Relaxed structures: Pm-3m Cu3Au(111) on Fm-3m Cu(111)

3 cells of Cu3Au(111) on 13 of Cu(111), with [11-2] along [3-41]; the film is strained by −0.3% and −0.3% in the plane and +0.3% along its normal. The learned potential PET-MAD placed the film on the substrate, for up to three pairs of terminations. DFT then relaxed up to 6 Å on each side of the interface, with the rest of the substrate held and the rest of the film rigid, and the same atoms of each slab alone.

The interface (18 Au and 132 Cu atoms), relaxed in r2SCAN+rVV10:
150
Lattice="-2.5239 8.7432 0 -6.3098 -6.5574 0 0 0 38.4" pbc="T T F"
Cu -6.309 -3.648 7.629
Cu -3.785 -3.648 7.629
Cu -7.571 -1.462 7.629
Cu -5.047 -1.462 7.629
Cu -2.523 -1.462 7.629
Cu -6.309 0.724 7.629
Cu -3.785 0.724 7.629
Cu -1.261 0.724 7.629
Cu -7.571 2.909 7.629
Cu -5.047 2.909 7.629
Cu -2.523 2.909 7.629
Cu -3.785 5.095 7.629
Cu -2.523 7.281 7.629
Cu -6.31 -5.106 9.656
Cu -5.048 -2.92 9.656
Cu -6.31 -0.734 9.656
Cu -3.786 -0.734 9.656
Cu -1.262 -0.734 9.656
Cu -7.572 1.452 9.656
Cu -5.048 1.452 9.656
Cu -2.524 1.452 9.656
Cu -6.31 3.638 9.656
Cu -3.786 3.638 9.656
Cu -1.262 3.638 9.656
Cu -5.048 5.823 9.656
Cu -2.524 5.823 9.656
Cu -5.043 -4.369 11.689
Cu -6.305 -2.184 11.689
Cu -3.781 -2.184 11.689
Cu -7.567 0.002 11.689
Cu -5.043 0.002 11.689
Cu -2.519 0.002 11.689
Cu -8.829 2.188 11.689
Cu -6.305 2.188 11.689
Cu -3.781 2.188 11.689
Cu -1.257 2.188 11.689
Cu -5.043 4.374 11.689
Cu -2.519 4.374 11.689
Cu -3.781 6.559 11.689
Cu -6.311 -3.635 13.724
Cu -3.783 -3.642 13.738
Cu -5.055 -1.454 13.739
Cu -2.534 -1.453 13.741
Cu -7.577 -1.432 13.728
Cu -3.802 0.727 13.739
Cu -1.275 0.734 13.729
Cu -7.569 2.923 13.733
Cu -5.043 2.921 13.748
Cu -2.528 2.924 13.731
Cu -3.784 5.11 13.743
Cu -2.533 7.303 13.743
Cu -6.315 0.743 13.751
Cu -6.318 -5.098 15.748
Cu -1.255 3.704 15.738
Cu -5.038 -2.926 15.775
Cu -6.302 -0.704 15.79
Cu -3.796 -0.733 15.802
Cu -1.294 -0.708 15.79
Cu -7.588 1.482 15.8
Cu -5.053 1.48 15.817
Cu -2.565 1.467 15.761
Cu -6.303 3.643 15.794
Cu -3.765 3.669 15.802
Cu -5.042 5.834 15.788
Cu -2.528 5.869 15.796
Cu -1.298 2.272 17.653
Cu -5.077 -4.445 17.828
Cu -6.204 -2.195 17.809
Cu -3.759 -2.229 17.843
Cu -7.533 0.013 17.831
Cu -4.98 0.014 17.84
Cu -0.085 0.009 17.837
Cu -5.04 4.362 17.824
Cu -2.563 0.07 17.874
Cu -6.344 2.184 17.866
Cu -3.794 2.291 17.884
Cu -2.447 4.466 17.869
Cu -3.778 6.607 17.855
Cu -6.922 -1.994 20.037
Cu -4.33 -1.252 19.997
Cu -1.621 -0.585 20.017
Au -6.2 0.555 20.029
Cu -3.623 1.19 20.002
Cu -7.977 2.423 20.003
Cu -5.486 3.092 19.988
Au -4.927 5.663 20.038
Cu -2.41 6.366 19.99
Cu -4.951 -3.65 20.07
Au -1.086 1.961 20.069
Cu -3.091 3.695 20.052
Cu -6.393 -3.456 22.197
Cu -3.851 -2.724 22.192
Cu -5.758 -0.919 22.16
Au -3.214 -0.198 22.159
Cu -0.684 0.529 22.194
Cu -7.648 0.909 22.163
Cu -5.108 1.637 22.152
Cu -2.591 2.347 22.182
Au -7.001 3.473 22.158
Cu -4.498 4.185 22.176
Au -1.99 4.912 22.182
Cu -3.854 6.733 22.182
Cu -5.955 -4.923 24.319
Au -5.33 -2.368 24.321
Cu -2.807 -1.64 24.327
Cu -7.224 -0.553 24.316
Cu -4.7 0.179 24.306
Cu -2.177 0.9 24.321
Cu -6.591 1.998 24.309
Au -4.07 2.724 24.315
Cu -1.548 3.455 24.326
Cu -5.965 4.547 24.325
Cu -3.444 5.276 24.328
Au -2.801 7.823 24.323
Cu -4.916 -3.826 26.469
Cu -6.806 -2.01 26.467
Cu -4.287 -1.283 26.469
Cu -1.758 -0.553 26.467
Au -6.177 0.541 26.472
Cu -3.654 1.274 26.469
Au -1.129 1.998 26.472
Cu -8.073 2.36 26.469
Cu -5.544 3.09 26.467
Cu -3.025 3.817 26.469
Au -4.915 5.641 26.472
Cu -2.392 6.374 26.469
Cu -6.379 -3.457 28.613
Cu -3.878 -2.732 28.612
Cu -5.754 -0.929 28.614
Au -3.232 -0.187 28.593
Cu -0.706 0.528 28.614
Cu -7.664 0.911 28.612
Cu -5.117 1.643 28.613
Cu -2.617 2.368 28.612
Au -7.018 3.456 28.593
Cu -4.492 4.171 28.614
Au -1.97 4.913 28.593
Cu -3.855 6.743 28.613
Cu -6.014 -4.908 30.702
Cu -2.797 -1.691 30.702
Cu -7.194 -0.516 30.702
Cu -4.752 0.192 30.702
Cu -2.147 0.941 30.702
Cu -6.583 1.952 30.702
Cu -1.535 3.41 30.702
Cu -5.932 4.584 30.702
Cu -3.49 5.292 30.702
Au -5.334 -2.371 30.819
Au -4.072 2.729 30.819
Au -2.81 7.829 30.819

The strained slab of Pm-3m Cu3Au(111) alone (18 Au and 54 Cu atoms), relaxed in r2SCAN+rVV10:
72
Lattice="-2.5239 8.7432 0 -6.3098 -6.5574 0 0 0 24" pbc="T T F"
Au -6.189 0.54 6.596
Au -1.141 1.997 6.596
Au -4.926 5.64 6.596
Cu -4.944 -3.786 6.684
Cu -6.772 -2.022 6.686
Cu -4.333 -1.315 6.685
Cu -1.725 -0.565 6.686
Cu -3.682 1.314 6.684
Cu -8.118 2.328 6.685
Cu -5.511 3.078 6.686
Cu -3.071 3.785 6.685
Cu -2.42 6.414 6.684
Cu -6.39 -3.476 8.778
Cu -3.856 -2.743 8.777
Cu -5.756 -0.913 8.778
Au -3.231 -0.192 8.79
Cu -0.708 0.544 8.778
Cu -7.641 0.9 8.777
Cu -5.128 1.624 8.778
Cu -2.594 2.357 8.777
Au -7.017 3.451 8.79
Cu -4.494 4.187 8.778
Au -1.969 4.909 8.79
Cu -3.866 6.725 8.778
Cu -5.966 -4.926 10.925
Au -5.336 -2.375 10.916
Cu -2.809 -1.65 10.927
Cu -7.225 -0.552 10.927
Cu -4.704 0.174 10.925
Cu -2.177 0.905 10.927
Cu -6.595 1.993 10.927
Au -4.074 2.725 10.916
Cu -1.547 3.45 10.927
Cu -5.963 4.548 10.927
Cu -3.442 5.275 10.925
Au -2.812 7.825 10.916
Cu -4.911 -3.828 13.069
Cu -6.801 -2.012 13.066
Cu -4.282 -1.285 13.068
Cu -1.753 -0.554 13.066
Au -6.172 0.539 13.071
Cu -3.649 1.272 13.069
Au -1.124 1.996 13.071
Cu -8.068 2.358 13.068
Cu -5.539 3.089 13.066
Cu -3.02 3.815 13.068
Au -4.91 5.639 13.071
Cu -2.387 6.372 13.069
Cu -6.374 -3.459 15.212
Cu -3.873 -2.734 15.211
Cu -5.748 -0.931 15.213
Au -3.227 -0.189 15.193
Cu -0.701 0.526 15.213
Cu -7.659 0.909 15.211
Cu -5.112 1.641 15.212
Cu -2.611 2.366 15.211
Au -7.013 3.454 15.193
Cu -4.487 4.169 15.213
Au -1.965 4.911 15.193
Cu -3.85 6.741 15.212
Cu -6.009 -4.91 17.302
Cu -2.792 -1.692 17.301
Cu -7.189 -0.518 17.301
Cu -4.747 0.19 17.302
Cu -2.141 0.939 17.301
Cu -6.578 1.951 17.301
Cu -1.53 3.408 17.301
Cu -5.927 4.582 17.301
Cu -3.485 5.29 17.302
Au -5.329 -2.373 17.418
Au -4.067 2.727 17.418
Au -2.805 7.827 17.418
